Relaxed surfaces of ZrGa2 (Cmmm)

Miller indices refer to the conventional cell with roughly a = 12.9 Å, b = 4.0 Å, c = 4.1 Å. A slab's termination, or an adsorbate's site, needn't be the most stable one. Unless it was free, the lattice is the bulk crystal's, which may come from another functional.

A (311) slab (16 Ga and 8 Zr atoms), relaxed in r2SCAN:
24
Lattice="5.7366 0 0 -1.5938 7.7602 0 0 0 22.4058" pbc="T T F"
Ga 1.534 4.616 7.34
Ga 0.192 2 7.442
Ga 4.541 4.412 7.52
Ga 2.785 7.362 7.616
Zr -0.043 6.994 7.655
Zr 3.008 2.122 7.884
Ga 1.453 3.067 9.93
Zr 2.956 5.426 9.853
Ga 3.07 0.245 9.976
Zr 0.174 0.574 10.103
Ga 4.423 3.014 10.077
Ga 0.1 5.68 10.097
Ga 1.74 1.39 12.329
Zr 0.252 3.83 12.303
Ga -1.268 6.484 12.309
Ga 3.092 4.159 12.43
Ga 4.709 1.337 12.476
Zr 1.612 6.738 12.553
Zr 3.155 2.281 14.522
Ga 1.784 4.802 14.79
Zr 4.611 5.17 14.751
Ga 0.027 7.752 14.886
Ga 0.233 2.404 14.964
Ga 3.034 7.548 15.066

A (311) slab with H added as an adsorbate (32 Ga, 1 H and 16 Zr atoms), relaxed in r2SCAN with the first 24 atoms held:
49
Lattice="4.1428 7.7602 0 -7.3304 7.7602 0 0 0 22.4058" pbc="T T F"
Ga -4.202 4.616 6.09
Ga 1.534 4.616 6.09
Ga 0.192 2 6.192
Ga -1.401 9.76 6.192
Ga -1.195 4.412 6.27
Ga -2.789 12.173 6.27
Zr -5.779 6.994 6.405
Zr -0.043 6.994 6.405
Ga -2.952 7.362 6.366
Ga 2.785 7.362 6.366
Zr -4.323 9.883 6.634
Zr 1.414 9.883 6.634
Zr -2.78 5.426 8.603
Zr -4.374 13.186 8.603
Ga 1.453 3.067 8.68
Ga -4.26 8.005 8.726
Ga 1.477 8.005 8.726
Ga -0.141 10.827 8.68
Ga -1.314 3.014 8.827
Ga 0.1 5.68 8.847
Ga -2.908 10.774 8.827
Ga -1.494 13.44 8.847
Zr 0.174 0.574 8.853
Zr -1.42 8.334 8.853
Zr -1.359 11.59 11.047
Zr 0.227 3.818 11.053
Ga -1.274 6.47 11.056
Ga -5.593 9.141 11.076
Ga 0.147 9.16 11.105
Ga -2.867 14.252 11.065
Ga -1.072 1.338 11.198
Ga -2.66 4.156 11.196
Ga -2.614 9.081 11.228
Ga -4.257 11.918 11.188
Zr -4.118 6.734 11.266
Zr 1.595 6.733 11.327
Zr -4.148 10.019 13.28
Zr 1.617 10.081 13.346
Ga 1.762 4.773 13.546
Ga -4.03 4.863 13.514
Zr -1.158 5.18 13.537
Zr -2.738 12.924 13.503
Ga 0.34 2.304 13.58
Ga -5.616 7.661 13.674
Ga 0.056 7.769 13.652
Ga -1.338 10.178 13.726
Ga -2.691 7.574 13.819
Ga 3.093 7.584 13.821
H -1.537 3.518 14.596

A (311) slab with H added as an adsorbate (32 Ga, 1 H and 16 Zr atoms), relaxed in r2SCAN with the first 24 atoms held:
49
Lattice="4.1428 7.7602 0 -7.3304 7.7602 0 0 0 22.4058" pbc="T T F"
Ga -4.202 4.616 6.09
Ga 1.534 4.616 6.09
Ga 0.192 2 6.192
Ga -1.401 9.76 6.192
Ga -1.195 4.412 6.27
Ga -2.789 12.173 6.27
Zr -5.779 6.994 6.405
Zr -0.043 6.994 6.405
Ga -2.952 7.362 6.366
Ga 2.785 7.362 6.366
Zr -4.323 9.883 6.634
Zr 1.414 9.883 6.634
Zr -2.78 5.426 8.603
Zr -4.374 13.186 8.603
Ga 1.453 3.067 8.68
Ga -4.26 8.005 8.726
Ga 1.477 8.005 8.726
Ga -0.141 10.827 8.68
Ga -1.314 3.014 8.827
Ga 0.1 5.68 8.847
Ga -2.908 10.774 8.827
Ga -1.494 13.44 8.847
Zr 0.174 0.574 8.853
Zr -1.42 8.334 8.853
Ga -1.272 6.483 11.05
Zr -1.339 11.597 11.044
Zr 0.266 3.83 11.084
Ga -5.601 9.141 11.08
Ga 0.159 9.164 11.064
Ga -4.225 11.899 11.142
Ga -2.873 14.245 11.059
Ga -1.024 1.33 11.235
Ga -2.639 4.168 11.191
Ga -2.613 9.093 11.232
Zr -4.128 6.734 11.312
Zr 1.612 6.728 11.319
Zr -4.186 10.054 13.259
Zr 1.564 10.063 13.273
Zr -1.109 5.203 13.533
Zr -2.739 12.924 13.486
Ga -3.976 4.799 13.57
Ga -5.693 7.733 13.638
Ga -0.001 7.81 13.608
Ga 0.226 2.345 13.71
Ga 1.76 4.768 13.669
Ga -1.368 10.201 13.73
Ga 3.042 7.547 13.796
Ga -2.698 7.583 13.798
H 0.502 5.228 14.754

A (311) slab with H added as an adsorbate (32 Ga, 1 H and 16 Zr atoms), relaxed in r2SCAN with the first 24 atoms held:
49
Lattice="4.1428 7.7602 0 -7.3304 7.7602 0 0 0 22.4058" pbc="T T F"
Ga -4.202 4.616 6.09
Ga 1.534 4.616 6.09
Ga 0.192 2 6.192
Ga -1.401 9.76 6.192
Ga -1.195 4.412 6.27
Ga -2.789 12.173 6.27
Zr -5.779 6.994 6.405
Zr -0.043 6.994 6.405
Ga -2.952 7.362 6.366
Ga 2.785 7.362 6.366
Zr -4.323 9.883 6.634
Zr 1.414 9.883 6.634
Zr -2.78 5.426 8.603
Zr -4.374 13.186 8.603
Ga 1.453 3.067 8.68
Ga -4.26 8.005 8.726
Ga 1.477 8.005 8.726
Ga -0.141 10.827 8.68
Ga -1.314 3.014 8.827
Ga 0.1 5.68 8.847
Ga -2.908 10.774 8.827
Ga -1.494 13.44 8.847
Zr 0.174 0.574 8.853
Zr -1.42 8.334 8.853
Zr -1.36 11.592 11.047
Ga -2.86 14.234 11.045
Zr 0.239 3.829 11.052
Ga -1.274 6.491 11.057
Ga -5.567 9.155 11.052
Ga 0.163 9.173 11.063
Ga -1.008 1.317 11.233
Ga -2.653 4.134 11.184
Ga -2.614 9.085 11.234
Ga -4.251 11.919 11.187
Zr -4.127 6.726 11.314
Zr 1.607 6.753 11.317
Zr -4.173 10.033 13.278
Zr 1.6 9.995 13.304
Ga -3.958 4.76 13.535
Zr -1.141 5.172 13.489
Zr -2.716 12.924 13.504
Ga 1.765 4.811 13.567
Ga -0.012 7.749 13.632
Ga -5.741 7.761 13.615
Ga 0.313 2.503 13.675
Ga -1.351 10.185 13.725
Ga 2.968 7.38 13.833
Ga -2.716 7.548 13.816
H -1.085 1.357 14.45

A (311) slab with N added as an adsorbate (32 Ga, 1 N and 16 Zr atoms), relaxed in r2SCAN with the first 24 atoms held:
49
Lattice="4.1428 7.7602 0 -7.3304 7.7602 0 0 0 22.4058" pbc="T T F"
Ga -4.202 4.616 6.09
Ga 1.534 4.616 6.09
Ga 0.192 2 6.192
Ga -1.401 9.76 6.192
Ga -1.195 4.412 6.27
Ga -2.789 12.173 6.27
Zr -5.779 6.994 6.405
Zr -0.043 6.994 6.405
Ga -2.952 7.362 6.366
Ga 2.785 7.362 6.366
Zr -4.323 9.883 6.634
Zr 1.414 9.883 6.634
Zr -2.78 5.426 8.603
Zr -4.374 13.186 8.603
Ga 1.453 3.067 8.68
Ga -4.26 8.005 8.726
Ga 1.477 8.005 8.726
Ga -0.141 10.827 8.68
Ga -1.314 3.014 8.827
Ga 0.1 5.68 8.847
Ga -2.908 10.774 8.827
Ga -1.494 13.44 8.847
Zr 0.174 0.574 8.853
Zr -1.42 8.334 8.853
Zr 0.253 3.831 11.041
Ga -5.574 9.166 11.041
Zr -1.362 11.594 11.031
Ga -1.285 6.461 11.083
Ga -2.879 14.244 11.051
Ga -2.649 4.13 11.219
Ga -2.602 9.083 11.224
Ga 0.145 9.147 11.166
Ga -4.239 11.902 11.154
Ga -1.023 1.328 11.289
Zr 1.587 6.735 11.26
Zr -4.138 6.752 11.327
Zr -4.14 10.03 13.265
Ga -4.022 4.784 13.456
Ga 1.842 4.812 13.469
Zr 1.67 10.045 13.463
Zr -2.697 12.908 13.493
Zr -1.148 5.119 13.638
Ga -5.758 7.748 13.64
Ga -1.32 10.19 13.734
Ga 0.492 2.527 13.846
Ga -2.633 7.606 13.783
Ga 0.068 7.741 13.79
Ga 2.881 7.335 13.881
N -1.116 3.284 14.558

A (311) slab with N added as an adsorbate (32 Ga, 1 N and 16 Zr atoms), relaxed in r2SCAN with the first 24 atoms held:
49
Lattice="4.1428 7.7602 0 -7.3304 7.7602 0 0 0 22.4058" pbc="T T F"
Ga -4.202 4.616 6.09
Ga 1.534 4.616 6.09
Ga 0.192 2 6.192
Ga -1.401 9.76 6.192
Ga -1.195 4.412 6.27
Ga -2.789 12.173 6.27
Zr -5.779 6.994 6.405
Zr -0.043 6.994 6.405
Ga -2.952 7.362 6.366
Ga 2.785 7.362 6.366
Zr -4.323 9.883 6.634
Zr 1.414 9.883 6.634
Zr -2.78 5.426 8.603
Zr -4.374 13.186 8.603
Ga 1.453 3.067 8.68
Ga -4.26 8.005 8.726
Ga 1.477 8.005 8.726
Ga -0.141 10.827 8.68
Ga -1.314 3.014 8.827
Ga 0.1 5.68 8.847
Ga -2.908 10.774 8.827
Ga -1.494 13.44 8.847
Zr 0.174 0.574 8.853
Zr -1.42 8.334 8.853
Ga -2.862 14.231 11.022
Zr 0.243 3.831 11.059
Ga -1.268 6.49 11.067
Ga -5.623 9.126 11.129
Ga 0.118 9.127 11.083
Zr -1.373 11.582 11.051
Ga -4.26 11.884 11.133
Ga -1.051 1.353 11.202
Ga -2.675 4.165 11.179
Ga -2.661 9.091 11.22
Zr 1.648 6.725 11.303
Zr -4.155 6.737 11.381
Zr 1.534 10.044 13.262
Zr -4.153 10.133 13.392
Zr -1.208 5.184 13.516
Ga -4.022 4.762 13.565
Ga -1.302 10.08 13.584
Zr -2.824 13.038 13.566
Ga 0.164 2.416 13.723
Ga 1.523 4.937 13.714
Ga 0.076 7.695 13.705
Ga 3.068 7.729 13.726
Ga -5.71 7.865 13.742
Ga -2.689 7.592 13.881
N -4.194 11.876 14.435
